Relaxed crystal structures

RuNb2O6 (I4/mmm), relaxed in r2SCAN:
{"group": "I4/mmm", "cell": {"a": 3.475, "c": 14.848}, "sites": [["Ru", "2a", 0, 0, 0], ["Nb", "4e", 0, 0, 0.3366], ["O", "4d", 0, 0.5, 0.25], ["O", "8g", 0, 0.5, 0.0821]]}

RuNb2O6 (P42/mnm), relaxed in r2SCAN:
{"group": "P4_2/mnm", "cell": {"a": 4.864, "c": 8.723}, "sites": [["Ru", "2a", 0, 0, 0], ["Nb", "4e", 0, 0, 0.3232], ["O", "4f", 0.3095, 0.3095, 0], ["O", "8j", 0.2895, 0.2895, 0.3306]]}

RuNb2O6 (P321), relaxed in r2SCAN:
{"group": "P321", "cell": {"a": 8.519, "c": 4.757}, "sites": [["Ru", "1a", 0, 0, 0], ["Ru", "2d", "1/3", "2/3", 0.5033], ["Nb", "3e", 0.3148, 0, 0], ["Nb", "3f", 0.6482, 0, 0.5], ["O", "6g", 0.1054, 0.8773, 0.752], ["O", "6g", 0.4555, 0.5599, 0.7555], ["O", "6g", 0.223, 0.7849, 0.2562]]}

RuNb2O6 (P21212), relaxed in r2SCAN:
{"group": "P2_12_12", "cell": {"a": 4.774, "b": 4.944, "c": 8.436}, "sites": [["Ru", "2a", 0, 0, 0.7495], ["Nb", "2a", 0, 0, 0.0725], ["Nb", "2b", 0, 0.5, 0.59], ["O", "4c", 0.2491, 0.344, 0.7574], ["O", "4c", 0.2523, 0.8198, 0.9147], ["O", "4c", 0.2436, 0.8316, 0.5741]]}

RuNb2O6 (R3), relaxed in r2SCAN:
{"group": "R3", "cell": {"a": 5.011, "c": 14.491}, "sites": [["Ru", "3a", 0, 0, 0.33], ["Nb", "3a", 0, 0, 0.0118], ["Nb", "3a", 0, 0, 0.5145], ["O", "9b", 0.3472, -0.006, 0.254], ["O", "9b", -0.0274, 0.6676, 0.4204]]}

RuNb2O6 (Pbcn), relaxed in r2SCAN:
{"group": "Pbcn", "cell": {"a": 4.759, "b": 17.168, "c": 4.978}, "sites": [["Ru", "4c", 0, 0.3738, 0.25], ["Nb", "4c", 0, 0.0499, 0.25], ["Nb", "4c", 0, 0.7094, 0.25], ["O", "8d", 0.26, 0.1229, 0.4081], ["O", "8d", 0.2763, 0.4587, 0.4187], ["O", "8d", 0.25, 0.7871, 0.418]]}

MgNb2O6 (Pbcn), no spin, relaxed in r2SCAN:
{"group": "Pbcn", "cell": {"a": 4.693, "b": 16.995, "c": 5.077}, "sites": [["Mg", "4c", 0, 0.3926, 0.25], ["Nb", "4c", 0, 0.0549, 0.25], ["Nb", "4c", 0, 0.72, 0.25], ["O", "8d", 0.2702, 0.1292, 0.402], ["O", "8d", 0.2801, 0.4637, 0.429], ["O", "8d", 0.2664, 0.7905, 0.4214]]}

MgNb2O6 (P42/mnm), no spin, relaxed in r2SCAN:
{"group": "P4_2/mnm", "cell": {"a": 4.728, "c": 9.184}, "sites": [["Mg", "2a", 0, 0, 0], ["Nb", "4e", 0, 0, 0.3322], ["O", "4f", 0.3106, 0.3106, 0], ["O", "8j", 0.298, 0.298, 0.3247]]}

RuNb2O6 (Pbcn), relaxed in r2SCAN:
{"group": "Pbcn", "cell": {"a": 13.814, "b": 5.795, "c": 5.083}, "sites": [["Ru", "4c", 0, 0.1459, 0.25], ["Nb", "8d", 0.1596, 0.322, 0.724], ["O", "8d", 0.093, 0.3967, 0.4006], ["O", "8d", 0.0777, 0.1249, 0.9061], ["O", "8d", 0.2547, 0.1196, 0.5526]]}

RuNb2O6 (P212121), relaxed in r2SCAN:
{"group": "P2_12_12_1", "cell": {"a": 9.874, "b": 8.501, "c": 4.751}, "sites": [["Ru", "4a", 0.8742, 0.2496, 0.7475], ["Nb", "4a", 0.8833, 0.566, 0.7518], ["Nb", "4a", 0.3636, 0.6003, 0.7422], ["O", "4a", 0.0457, 0.2511, 0.9911], ["O", "4a", 0.7845, 0.4193, 0.9945], ["O", "4a", 0.7969, 0.0761, 1.002], ["O", "4a", 0.7033, 0.2599, 0.499], ["O", "4a", 0.9659, 0.4138, 0.4915], ["O", "4a", 0.9567, 0.0712, 0.5031]]}

RuNb2O6 (P21), relaxed in r2SCAN:
{"group": "P2_1", "cell": {"a": 4.744, "b": 5.001, "c": 8.414, "beta": 91.43}, "sites": [["Ru", "2a", 0.2485, 0, 0.253], ["Nb", "2a", 0.2457, 0.5572, 0.086], ["Nb", "2a", 0.2534, 0.9931, 0.5759], ["O", "2a", 0.0035, 0.6758, 0.5847], ["O", "2a", 0.0068, 0.1631, 0.7418], ["O", "2a", 0.0159, 0.1855, 0.0772], ["O", "2a", 0.4844, 0.3504, 0.2505], ["O", "2a", 0.4975, 0.3141, 0.5798], ["O", "2a", 0.4995, 0.3599, 0.9224]]}

RuNb2O6 (Pbcn), relaxed in r2SCAN:
{"group": "Pbcn", "cell": {"a": 4.773, "b": 5.718, "c": 14.832}, "sites": [["Ru", "4c", 0, 0.3855, 0.25], ["Nb", "8d", 0.017, 0.1656, 0.4074], ["O", "8d", 0.2459, 0.1216, 0.3047], ["O", "8d", 0.29, 0.3714, 0.4699], ["O", "8d", 0.2648, 0.0934, 0.6338]]}

MgNb2O6 (Pbcn), no spin, relaxed in r2SCAN:
{"group": "Pbcn", "cell": {"a": 4.688, "b": 5.642, "c": 15.651}, "sites": [["Mg", "4c", 0, 0.4412, 0.25], ["Nb", "8d", 0.012, 0.1172, 0.4071], ["O", "8d", 0.2175, 0.1553, 0.3093], ["O", "8d", 0.2912, 0.3682, 0.47], ["O", "8d", 0.282, 0.0944, 0.6313]]}

MgNb2O6 (P212121), no spin, relaxed in r2SCAN:
{"group": "P2_12_12_1", "cell": {"a": 10.079, "b": 8.686, "c": 4.574}, "sites": [["Mg", "4a", 0.8747, 0.2515, 0.7536], ["Nb", "4a", 0.8539, 0.6143, 0.7436], ["Nb", "4a", 0.3947, 0.5529, 0.7626], ["O", "4a", 0.0512, 0.2575, 0.9864], ["O", "4a", 0.7909, 0.4234, 0.9911], ["O", "4a", 0.7909, 0.0757, 0.9989], ["O", "4a", 0.7031, 0.2432, 0.5227], ["O", "4a", 0.957, 0.4297, 0.5067], ["O", "4a", 0.9685, 0.0846, 0.5142]]}

RuNb2O6 (Pbcn), relaxed in r2SCAN+U:
{"group": "Pbcn", "cell": {"a": 4.74, "b": 5.726, "c": 15.063}, "sites": [["Ru", "4c", 0, 0.3907, 0.25], ["Nb", "8d", 0.0161, 0.1661, 0.4083], ["O", "8d", 0.2439, 0.1255, 0.3084], ["O", "8d", 0.2889, 0.373, 0.4707], ["O", "8d", 0.2643, 0.0952, 0.6321]]}
